Relaxed surfaces of H3Li2Pd2 (Cmmm)

Miller indices refer to the conventional cell with roughly a = 5.6 Å, b = 8.1 Å, c = 2.8 Å. A slab's termination, or an adsorbate's site, needn't be the most stable one. Unless it was free, the lattice is the bulk crystal's, which may come from another functional.

A (021) slab (30 H, 20 Li and 20 Pd atoms), relaxed in r2SCAN:
70
Lattice="5.5716 0 0 0 9.8091 0 0 0 25.7775" pbc="T T F"
H 4.329 4.145 7.423
H 1.484 9.189 7.443
H 4.183 9.204 7.427
Li 1.372 2.409 8.077
Li 4.224 7.284 8.14
Li 4.23 2.337 8.168
Li 1.462 7.287 8.207
Pd 2.921 4.665 8.417
Pd 0.068 4.789 8.396
Pd 0.049 9.661 8.435
Pd 2.834 9.755 8.379
H 1.516 5.47 9.119
H 2.73 3.119 9.245
H 0.046 8.037 9.296
H 1.454 0.737 9.358
H 4.214 0.758 9.421
H 4.188 5.857 9.582
Pd 2.789 1.75 10.49
Pd 0.003 6.664 10.494
Li 1.409 4.082 10.566
Li 4.258 4.073 10.574
Pd 2.802 6.449 10.62
Li 4.193 8.947 10.616
Li 1.445 8.97 10.636
Pd 0.003 1.553 10.69
H 1.416 7.209 11.542
H 0.032 0.004 11.748
H 2.8 4.923 11.704
H 1.403 2.471 11.778
H 4.19 2.479 11.803
H 4.245 7.454 11.916
Pd 2.808 3.338 12.778
Pd 0.048 8.253 12.82
Li 1.433 0.805 12.925
Li 4.169 0.785 12.905
Li 1.383 5.72 12.873
Li 4.219 5.7 12.853
Pd 0.022 3.167 13
Pd 2.834 8.061 12.958
H 1.459 8.86 13.862
H 1.405 4.025 13.974
H 4.188 4.034 13.999
H 2.818 6.501 14.029
H 0.014 1.582 14.074
H 4.202 9.105 14.235
Pd 2.788 4.952 15.087
Li 4.231 7.344 15.142
Pd 0.016 0.056 15.157
Li 1.472 2.432 15.203
Li 4.195 2.423 15.212
Li 1.407 7.367 15.162
Pd 0.003 4.755 15.288
Pd 2.789 9.65 15.284
H 1.402 0.647 16.195
H 1.428 5.747 16.357
H 4.239 5.768 16.42
H 5.516 3.386 16.533
H 2.832 8.277 16.482
H 4.302 1.035 16.659
Pd 2.835 6.653 17.342
Pd 2.854 1.716 17.382
Pd 0.135 1.84 17.361
Pd 0.048 6.559 17.399
Li 1.445 4.168 17.609
Li 1.438 9.029 17.637
Li 4.247 9.027 17.57
Li 4.157 4.096 17.701
H 4.27 7.125 18.334
H 1.544 2.36 18.354
H 1.397 7.11 18.351

A (021) slab (15 H, 10 Li and 10 Pd atoms), relaxed in r2SCAN with the first 14 atoms held:
35
Lattice="5.5716 0 0 -2.7858 4.9046 0 0 0 24.6979" pbc="T T F"
H 0 0 10.659
H -1.393 2.452 10.659
H 1.393 2.452 10.659
Pd 2.786 3.353 11.739
Li 1.424 0.8 11.809
Li 4.148 0.8 11.809
Pd 0 3.152 11.879
H 0 1.6 12.959
H -1.393 4.053 12.959
H 1.393 4.053 12.959
Pd 0 0.049 14.038
Li 1.424 2.4 14.109
Li 4.148 2.4 14.109
Pd 0 4.752 14.179
Li 1.367 2.332 7.138
Li 4.205 2.332 7.138
Pd 2.786 4.688 7.442
Pd 0 4.796 7.443
H 2.786 3.086 8.09
H 1.362 0.715 8.255
H 4.21 0.715 8.255
Pd 2.786 1.743 9.469
Li -1.369 4.057 9.526
Li 1.369 4.057 9.526
Pd 0 1.571 9.572
H 1.396 0.803 15.314
H 4.175 0.803 15.314
H 0 3.325 15.31
Pd 0 1.763 16.238
Pd 2.786 1.514 16.425
Li -1.359 4.097 16.683
Li 1.359 4.097 16.683
H 1.416 2.216 17.223
H 4.156 2.216 17.223
H 2.786 0.196 17.541

A (010) slab (12 H, 8 Li and 8 Pd atoms), relaxed in r2SCAN with the first 14 atoms held:
28
Lattice="2.8015 0 0 0 5.5716 0 0 0 28.4928" pbc="T T F"
Pd 0 2.786 11.166
H 1.401 1.393 11.289
H 1.401 4.179 11.289
Pd 0 0 11.411
H 0 0 13.301
Li 1.401 1.424 13.301
Li 1.401 4.148 13.301
Pd 0 0 15.191
H 1.401 1.393 15.314
H 1.401 4.179 15.314
Pd 0 2.786 15.437
Li 1.401 1.362 17.327
H 0 2.786 17.327
Li 1.401 4.21 17.327
Pd 0 0 7.345
H 1.401 1.211 7.256
H 1.401 4.361 7.256
Pd 0 2.786 7.551
Li 1.401 1.328 9.268
H 0 2.786 9.271
Li 1.401 4.244 9.268
Pd 0 0 19.305
H 1.401 1.381 19.32
Pd 0 2.786 19.297
H 1.401 4.191 19.32
Li 1.401 1.236 21.271
Li 1.401 4.335 21.271
H 0 0 21.77

A (131) slab (18 H, 12 Li and 12 Pd atoms), relaxed in r2SCAN with the first 16 atoms held:
42
Lattice="5.6405 0 0 -1.3603 6.0861 0 0 0 25.2626" pbc="T T F"
H -0.037 3.201 10.801
H 2.783 3.201 10.801
Li 2.775 5.148 11.248
Pd -0.117 5.103 11.342
H 1.339 0.958 11.716
Pd 1.434 2.9 12.09
Li 4.182 2.855 12.184
H 1.354 4.802 12.631
H 4.174 4.802 12.631
Li -0.113 0.662 13.079
Pd 2.634 0.618 13.173
H 2.73 2.559 13.547
Pd 2.825 4.5 13.92
Li -0.067 4.456 14.014
H 1.286 0.316 14.462
H 4.106 0.316 14.462
H 2.888 0.192 7.42
Li -0.391 2.176 7.458
Pd 2.664 1.855 7.978
H 2.934 3.727 8.132
Li -0.094 5.741 8.384
H 1.019 1.709 8.499
Pd 2.776 5.663 8.508
H 4.194 1.371 8.922
Li 1.362 3.549 9.434
Pd 4.141 3.565 9.556
H 4.204 5.463 9.83
Pd 0.026 1.3 10.19
Li 2.812 1.231 10.425
Li 1.256 2.287 14.838
Pd 4.043 2.217 15.072
H 4.145 4.141 15.433
Pd 4.208 6.039 15.707
Li 1.346 6.054 15.828
H -0.126 2.143 16.341
H 3.05 1.807 16.765
Pd -0.067 3.939 16.754
Li 2.802 3.862 16.88
H -0.225 5.875 17.13
Pd 1.405 1.661 17.285
Li 4.459 1.339 17.806
H 1.18 3.324 17.843
